Relaxed structures: P63/mmc Ti2GaN(0001) on Fm-3m Na2O(111)

7 cells of Ti2GaN(0001) on 4 of Na2O(111), with [1-540] along [10-1]; the film is strained by −2.5% and −2.5% in the plane and +1.4% along its normal. The learned potential PET-MAD placed the film on the substrate, for up to three pairs of terminations. DFT then relaxed up to 6 Å on each side of the interface, with the rest of the substrate held and the rest of the film rigid, and the same atoms of each slab alone.

The interface (14 Ga, 14 N, 48 Na, 24 O and 28 Ti atoms), relaxed in r2SCAN+rVV10:
128
Lattice="7.723 0 0 -3.8615 6.6883 0 0 0 44.8" pbc="T T F"
Na -1.925 3.339 6.629
Na 1.936 3.339 6.629
Na -3.856 6.683 6.629
Na 0.006 6.683 6.629
O 1.936 1.113 7.451
O 5.797 1.113 7.451
O 0.005 4.457 7.451
O 3.867 4.457 7.451
Na 0.006 2.228 8.258
Na 3.868 2.228 8.258
Na -1.925 5.572 8.258
Na 1.937 5.572 8.258
Na 1.931 1.112 9.834
Na 5.792 1.112 9.834
Na 0 4.456 9.834
Na 3.861 4.456 9.834
O 0.003 2.228 10.614
O 3.865 2.228 10.614
O -1.928 5.572 10.614
O 1.934 5.572 10.614
Na 0 0 11.402
Na 3.862 0 11.402
Na -1.931 3.344 11.402
Na 1.931 3.344 11.402
Na 0 2.229 12.978
Na 3.861 2.229 12.978
Na -1.931 5.574 12.978
Na 1.931 5.574 12.978
O 0 0 13.766
O 3.862 0 13.766
O -1.931 3.344 13.766
O 1.931 3.344 13.766
Na 1.931 1.115 14.555
Na 5.792 1.115 14.555
Na 0 4.459 14.555
Na 3.862 4.459 14.555
Na 0 0 16.131
Na 3.862 0 16.131
Na -1.931 3.344 16.131
Na 1.931 3.344 16.131
O 1.931 1.115 16.919
O 5.792 1.115 16.919
O 0 4.459 16.919
O 3.862 4.459 16.919
Na 0 2.229 17.707
Na 3.861 2.229 17.707
Na -1.931 5.574 17.707
Na 1.931 5.574 17.707
Na 1.926 1.116 19.282
Na 5.786 1.117 19.281
Na -0.004 4.46 19.281
Na 3.856 4.462 19.28
O -0.006 2.232 20.06
O 3.855 2.231 20.06
O -1.938 5.576 20.06
O 1.924 5.576 20.065
Na 7.711 0.002 20.841
Na 5.784 3.346 20.838
Na 1.925 3.351 20.843
Na -0.005 6.687 20.841
Na -0.006 2.237 22.444
Na 3.852 2.225 22.444
Na -1.951 5.579 22.442
Na 1.92 5.577 22.474
O 3.845 0.004 23.174
O 7.715 0.007 23.175
O 1.92 3.343 23.175
O 5.78 3.348 23.167
Na 5.804 1.147 24.045
Na 3.863 4.428 24.046
Na -0.051 4.468 24.042
Na 1.921 1.118 24.05
Ti 5.74 3.364 27.015
Ti 5.175 0.489 27.092
Ti 0.216 1.449 27.065
Ti 2.979 2.418 27.065
Ti 0.788 4.315 27.096
Ti 3.53 5.289 27.093
Ti -1.425 6.226 27.067
N 6.838 0.185 28.238
N 1.877 1.135 28.23
N 4.635 2.096 28.218
N -0.333 3.043 28.219
N 2.436 4.002 28.239
N -2.532 4.955 28.219
N 0.219 5.907 28.239
Ti 3.53 0.818 29.4
Ti 6.289 1.778 29.39
Ti 1.326 2.725 29.401
Ti 4.089 3.681 29.391
Ti -0.887 4.635 29.392
Ti 1.877 5.595 29.411
Ti -3.086 6.551 29.4
Ga 5.187 0.5 31.588
Ga 0.222 1.455 31.588
Ga 2.98 2.411 31.588
Ga 5.738 3.366 31.588
Ga 0.774 4.322 31.588
Ga 3.532 5.277 31.588
Ga -1.433 6.233 31.588
Ti 3.529 0.816 33.744
Ti 6.287 1.772 33.744
Ti 1.322 2.727 33.744
Ti 4.08 3.682 33.744
Ti -0.885 4.638 33.744
Ti 1.874 5.593 33.744
Ti -3.091 6.549 33.744
N 6.839 0.178 34.929
N 1.875 1.134 34.929
N 4.633 2.09 34.929
N -0.332 3.045 34.929
N 2.426 4 34.929
N -2.538 4.956 34.929
N 0.22 5.911 34.929
Ti 5.186 0.495 36.103
Ti 0.222 1.451 36.103
Ti 2.98 2.406 36.103
Ti 5.738 3.362 36.103
Ti 0.773 4.317 36.103
Ti 3.531 5.273 36.103
Ti -1.433 6.228 36.103
Ga 3.534 0.81 38.284
Ga 6.292 1.765 38.284
Ga 1.327 2.72 38.284
Ga 4.085 3.676 38.284
Ga -0.879 4.631 38.284
Ga 1.879 5.587 38.284
Ga -3.086 6.542 38.284

The strained slab of P63/mmc Ti2GaN(0001) alone (14 Ga, 14 N and 28 Ti atoms), relaxed in r2SCAN+rVV10:
56
Lattice="7.723 0 0 -3.8615 6.6883 0 0 0 25.6" pbc="T T F"
Ti 5.188 0.5 7.195
Ti 0.224 1.455 7.195
Ti 2.982 2.411 7.195
Ti 5.74 3.366 7.195
Ti 0.775 4.322 7.195
Ti 3.533 5.277 7.195
Ti -1.431 6.233 7.195
N 6.843 0.182 8.354
N 1.878 1.137 8.354
N 4.636 2.093 8.354
N -0.328 3.048 8.354
N 2.43 4.004 8.354
N -2.535 4.959 8.354
N 0.223 5.915 8.354
Ti 3.533 0.819 9.526
Ti 6.291 1.775 9.526
Ti 1.327 2.73 9.526
Ti 4.085 3.686 9.526
Ti -0.88 4.641 9.526
Ti 1.878 5.597 9.526
Ti -3.087 6.552 9.526
Ga 5.188 0.503 11.713
Ga 0.223 1.458 11.713
Ga 2.982 2.414 11.713
Ga 5.74 3.369 11.713
Ga 0.775 4.325 11.713
Ga 3.533 5.28 11.713
Ga -1.431 6.236 11.713
Ti 3.53 0.819 13.87
Ti 6.288 1.775 13.87
Ti 1.324 2.73 13.87
Ti 4.082 3.685 13.87
Ti -0.883 4.641 13.87
Ti 1.875 5.596 13.87
Ti -3.09 6.552 13.87
N 6.841 0.181 15.054
N 1.876 1.137 15.054
N 4.634 2.092 15.054
N -0.33 3.048 15.054
N 2.428 4.003 15.054
N -2.537 4.959 15.054
N 0.221 5.914 15.054
Ti 5.188 0.498 16.228
Ti 0.223 1.454 16.228
Ti 2.981 2.41 16.228
Ti 5.74 3.365 16.228
Ti 0.775 4.32 16.228
Ti 3.533 5.276 16.228
Ti -1.432 6.231 16.228
Ga 3.535 0.813 18.41
Ga 6.294 1.768 18.41
Ga 1.329 2.723 18.41
Ga 4.087 3.679 18.41
Ga -0.878 4.634 18.41
Ga 1.88 5.59 18.41
Ga -3.084 6.545 18.41

The interface (14 Ga, 14 N, 48 Na, 24 O and 28 Ti atoms), relaxed in r2SCAN+rVV10:
128
Lattice="7.723 0 0 -3.8615 6.6883 0 0 0 44.8" pbc="T T F"
Na -1.925 3.339 6.633
Na 1.936 3.339 6.633
Na -3.856 6.683 6.633
Na 0.006 6.683 6.633
O 1.936 1.113 7.456
O 5.797 1.113 7.456
O 0.005 4.457 7.456
O 3.867 4.457 7.456
Na 0.006 2.228 8.262
Na 3.868 2.228 8.262
Na -1.925 5.572 8.262
Na 1.937 5.572 8.262
Na 1.931 1.112 9.839
Na 5.792 1.112 9.839
Na 0 4.456 9.839
Na 3.861 4.456 9.839
O 0.003 2.228 10.618
O 3.865 2.228 10.618
O -1.928 5.572 10.618
O 1.934 5.572 10.618
Na 0 0 11.406
Na 3.862 0 11.406
Na -1.931 3.344 11.406
Na 1.931 3.344 11.406
Na 0 2.229 12.983
Na 3.861 2.229 12.983
Na -1.931 5.574 12.983
Na 1.931 5.574 12.983
O 0 0 13.771
O 3.862 0 13.771
O -1.931 3.344 13.771
O 1.931 3.344 13.771
Na 1.931 1.115 14.559
Na 5.792 1.115 14.559
Na 0 4.459 14.559
Na 3.862 4.459 14.559
Na 0 0 16.136
Na 3.862 0 16.136
Na -1.931 3.344 16.136
Na 1.931 3.344 16.136
O 1.931 1.115 16.924
O 5.792 1.115 16.924
O 0 4.459 16.924
O 3.862 4.459 16.924
Na 0 2.229 17.712
Na 3.861 2.229 17.712
Na -1.931 5.574 17.712
Na 1.931 5.574 17.712
Na 1.93 1.116 19.293
Na 5.791 1.115 19.291
Na 0 4.461 19.291
Na 3.86 4.461 19.292
O 0 2.232 20.079
O 3.861 2.229 20.08
O -1.932 5.575 20.081
O 1.93 5.576 20.078
Na 7.718 0.004 20.864
Na 1.931 3.349 20.863
Na 5.791 3.344 20.859
Na 0.002 6.687 20.866
Na -0.005 2.238 22.464
Na 3.862 2.236 22.463
Na -1.935 5.568 22.461
Na 1.932 5.575 22.469
O 7.715 0.007 23.218
O 5.789 3.347 23.212
O 1.936 3.352 23.215
O -0.001 6.683 23.222
Na 1.926 1.11 24.053
Na 5.783 1.125 24.08
Na 0 4.462 24.083
Na 3.869 4.462 24.085
Ga 6.973 0.289 26.964
Ga 4.651 2.293 26.985
Ga -0.262 3.11 26.997
Ga 2.42 4.141 26.972
Ga -2.396 5.151 26.984
Ga 0.29 6.134 26.954
Ga 1.945 1.308 27.055
Ti 0.839 0.022 29.189
Ti 3.603 0.975 29.186
Ti 6.352 1.928 29.172
Ti 1.395 2.893 29.193
Ti 4.149 3.852 29.168
Ti -0.805 4.798 29.168
Ti 1.944 5.757 29.169
N 5.255 0.657 30.376
N 0.286 1.615 30.377
N 3.051 2.572 30.375
N -1.918 3.526 30.362
N 0.841 4.484 30.376
N 3.597 5.436 30.374
N -1.364 6.388 30.374
Ti 6.907 0.34 31.544
Ti 1.943 1.295 31.549
Ti 4.702 2.254 31.541
Ti -0.267 3.207 31.543
Ti 2.496 4.162 31.544
Ti -2.469 5.115 31.542
Ti 0.287 6.072 31.543
Ga 0.84 0.021 33.718
Ga 3.599 0.977 33.718
Ga 6.357 1.932 33.718
Ga 1.392 2.888 33.718
Ga 4.15 3.843 33.718
Ga -0.815 4.799 33.718
Ga 1.944 5.754 33.718
Ti 6.907 0.339 35.878
Ti 1.943 1.295 35.878
Ti 4.701 2.25 35.878
Ti -0.264 3.206 35.878
Ti 2.494 4.161 35.878
Ti -2.47 5.117 35.878
Ti 0.288 6.072 35.878
N 5.251 0.657 37.06
N 0.286 1.612 37.06
N 3.045 2.568 37.06
N -1.92 3.523 37.06
N 0.838 4.479 37.06
N 3.596 5.434 37.06
N -1.369 6.39 37.06
Ti 0.84 0.018 38.24
Ti 3.598 0.973 38.24
Ti 6.356 1.929 38.24
Ti 1.391 2.884 38.24
Ti 4.149 3.84 38.24
Ti -0.815 4.795 38.24
Ti 1.943 5.751 38.24

The strained slab of P63/mmc Ti2GaN(0001) alone (14 Ga, 14 N and 28 Ti atoms), relaxed in r2SCAN+rVV10:
56
Lattice="7.723 0 0 -3.8615 6.6883 0 0 0 25.6" pbc="T T F"
Ga 6.915 0.337 7.165
Ga 1.95 1.293 7.165
Ga 4.708 2.248 7.165
Ga -0.256 3.204 7.165
Ga 2.502 4.159 7.165
Ga -2.463 5.115 7.165
Ga 0.295 6.07 7.165
Ti 0.845 0.023 9.348
Ti 3.603 0.978 9.348
Ti 6.361 1.934 9.348
Ti 1.396 2.889 9.348
Ti 4.155 3.845 9.348
Ti -0.81 4.8 9.348
Ti 1.948 5.756 9.348
N 5.258 0.659 10.544
N 0.293 1.615 10.544
N 3.051 2.57 10.544
N -1.914 3.525 10.544
N 0.844 4.481 10.544
N 3.603 5.436 10.544
N -1.362 6.392 10.544
Ti 6.912 0.341 11.714
Ti 1.947 1.296 11.714
Ti 4.705 2.251 11.714
Ti -0.26 3.207 11.714
Ti 2.499 4.162 11.714
Ti -2.466 5.118 11.714
Ti 0.292 6.073 11.714
Ga 0.845 0.023 13.886
Ga 3.604 0.979 13.886
Ga 6.362 1.934 13.886
Ga 1.397 2.89 13.886
Ga 4.155 3.845 13.886
Ga -0.81 4.801 13.886
Ga 1.949 5.756 13.886
Ti 6.912 0.341 16.046
Ti 1.948 1.297 16.046
Ti 4.706 2.252 16.046
Ti -0.259 3.208 16.046
Ti 2.499 4.163 16.046
Ti -2.466 5.119 16.046
Ti 0.292 6.074 16.046
N 5.256 0.659 17.228
N 0.291 1.614 17.228
N 3.049 2.57 17.228
N -1.915 3.525 17.228
N 0.843 4.481 17.228
N 3.601 5.436 17.228
N -1.364 6.392 17.228
Ti 0.844 0.02 18.409
Ti 3.603 0.975 18.409
Ti 6.361 1.931 18.409
Ti 1.396 2.886 18.409
Ti 4.154 3.841 18.409
Ti -0.811 4.797 18.409
Ti 1.948 5.753 18.409
